Relaxed crystal structures

CsBi2Br7 (P-1), relaxed in HSEsol:
{"group": "P-1", "cell": {"a": 7.605, "b": 9.663, "c": 10.547, "alpha": 76.31, "beta": 83.82, "gamma": 76.74}, "sites": [["Cs", "2i", 0.1169, 0.1322, 0.1909], ["Bi", "2i", 0.1923, 0.2982, 0.5626], ["Bi", "2i", 0.3713, 0.6395, 0.1253], ["Br", "2i", 0.0019, 0.7644, 0.1729], ["Br", "2i", 0.1215, 0.6274, 0.5666], ["Br", "2i", 0.2264, 0.0225, 0.5523], ["Br", "2i", 0.2602, 0.4825, 0.9524], ["Br", "2i", 0.3665, 0.8703, 0.93], ["Br", "2i", 0.3912, 0.3462, 0.3296], ["Br", "2i", 0.4667, 0.7911, 0.2935]]}

Cs2SbBr6 (Fm-3m), relaxed in HSEsol:
{"group": "Fm-3m", "cell": {"a": 10.796}, "sites": [["Cs", "8c", 0.25, 0.25, 0.25], ["Sb", "4a", 0, 0, 0], ["Br", "24e", 0.2468, 0, 0]]}

Cs2BiInBr6 (P21/c), relaxed in HSEsol:
{"group": "P2_1/n", "cell": {"a": 7.982, "b": 8.483, "c": 11.688, "beta": 89.9}, "sites": [["Cs", "4e", 0.9779, 0.0683, 0.2485], ["Bi", "2c", 0, 0.5, 0], ["In", "2b", 0.5, 0, 0], ["Br", "4e", 0.0693, 0.4877, 0.2382], ["Br", "4e", 0.7094, 0.3122, 0.0382], ["Br", "4e", 0.1858, 0.2176, 0.9625]]}

Cs2AgBiBr6 (P4/mmm), relaxed in HSEsol:
{"group": "P4/mmm", "cell": {"a": 7.957, "c": 5.612}, "sites": [["Cs", "2e", 0, 0.5, 0.5], ["Bi", "1a", 0, 0, 0], ["Ag", "1c", 0.5, 0.5, 0], ["Br", "4j", 0.2488, 0.2488, 0], ["Br", "1b", 0, 0, 0.5], ["Br", "1d", 0.5, 0.5, 0.5]]}

Cs2AgBiBr6 (Cmcm), relaxed in HSEsol:
{"group": "Cmcm", "cell": {"a": 11.561, "b": 11.202, "c": 10.889}, "sites": [["Cs", "8g", 0.2473, 0.236, 0.25], ["Ag", "4a", 0, 0, 0], ["Bi", "4b", 0, 0.5, 0], ["Br", "4c", 0, 0.0327, 0.25], ["Br", "4c", 0, 0.4333, 0.25], ["Br", "8e", 0.2558, 0, 0], ["Br", "8f", 0, 0.2533, 0.547]]}

Cs2AgBiBr6 (R-3m), relaxed in HSEsol:
{"group": "R-3m", "cell": {"a": 7.937, "c": 39.465}, "sites": [["Cs", "3a", 0, 0, 0], ["Cs", "3b", 0, 0, 0.5], ["Cs", "6c", 0, 0, 0.2369], ["Ag", "6c", 0, 0, 0.1307], ["Bi", "6c", 0, 0, 0.3792], ["Br", "9e", 0.5, 0, 0], ["Br", "9d", 0.5, 0, 0.5], ["Br", "18h", 0.5009, 0.4991, 0.2499]]}

Cs2AgBiBr6 (C2), relaxed in HSEsol:
{"group": "C2", "cell": {"a": 14.082, "b": 7.851, "c": 26.142, "beta": 98.1}, "sites": [["Cs", "2a", 0, 0.0001, 0], ["Cs", "2b", 0, 0.5, 0.5], ["Cs", "4c", 0.3805, -0.0022, 0.1364], ["Cs", "4c", 0.7591, -0.0036, 0.2642], ["Cs", "4c", 0.1359, -0.0091, 0.3942], ["Bi", "4c", 0.689, 0.0026, 0.0686], ["Bi", "4c", 0.4454, -0.0073, 0.3165], ["Ag", "4c", 0.0823, -0.0065, 0.2007], ["Ag", "4c", 0.8211, -0.0017, 0.4489], ["Br", "2a", 0, 0.4984, 0], ["Br", "4c", 0.239, 0.1927, 0.0169], ["Br", "4c", 0.8692, 0.0019, 0.1218], ["Br", "4c", 0.6356, 0.3004, 0.1146], ["Br", "4c", 0.6177, 0.7969, 0.1375], ["Br", "4c", 0.2616, 0.0341, 0.2496], ["Br", "4c", 0.9774, 0.212, 0.2475], ["Br", "4c", 0.026, 0.7031, 0.2409], ["Br", "4c", 0.624, -0.0384, 0.3749], ["Br", "4c", 0.3995, 0.2701, 0.3734], ["Br", "4c", 0.3603, 0.7652, 0.3772], ["Br", "2b", 0, 0.0438, 0.5], ["Br", "4c", 0.7232, 0.2151, 0.5018]]}

CsAgBr3 (I4/mmm), relaxed in HSEsol:
{"group": "I4/mmm", "cell": {"a": 7.537, "c": 11.308}, "sites": [["Cs", "4d", 0, 0.5, 0.25], ["Ag", "2a", 0, 0, 0], ["Ag", "2b", 0, 0, 0.5], ["Br", "8h", 0.2331, 0.2331, 0], ["Br", "4e", 0, 0, 0.2775]]}

Cs2AgBr4 (Cmmm), no spin, relaxed in HSEsol:
{"group": "Cmmm", "cell": {"a": 18.329, "b": 7.496, "c": 7.429}, "sites": [["Ag", "2a", 0, 0, 0], ["Ag", "2c", 0.5, 0, 0.5], ["Cs", "4g", 0.3579, 0, 0], ["Cs", "4h", 0.1447, 0, 0.5], ["Br", "8n", 0, 0.2343, 0.2389], ["Br", "4g", 0.1683, 0, 0], ["Br", "4h", 0.3588, 0, 0.5]]}

CsSnBr3 (Pnma), relaxed in HSEsol:
{"group": "Pnma", "cell": {"a": 8.201, "b": 11.514, "c": 7.995}, "sites": [["Cs", "4c", 0.0463, 0.25, 0.9877], ["Sn", "4b", 0, 0, 0.5], ["Br", "4c", 0.4926, 0.25, 0.0518], ["Br", "8d", 0.2876, 0.028, 0.7106]]}

CsSnBr3 (P212121), no spin, relaxed in HSEsol:
{"group": "P2_12_12_1", "cell": {"a": 7.783, "b": 8.563, "c": 11.616}, "sites": [["Cs", "4a", 0.2193, 0.0706, 0.2451], ["Sn", "4a", 0.2431, 0.498, 0.5061], ["Br", "4a", 0.0354, 0.8241, 0.4679], ["Br", "4a", 0.0722, 0.7716, 0.0352], ["Br", "4a", 0.1799, 0.5151, 0.7395]]}
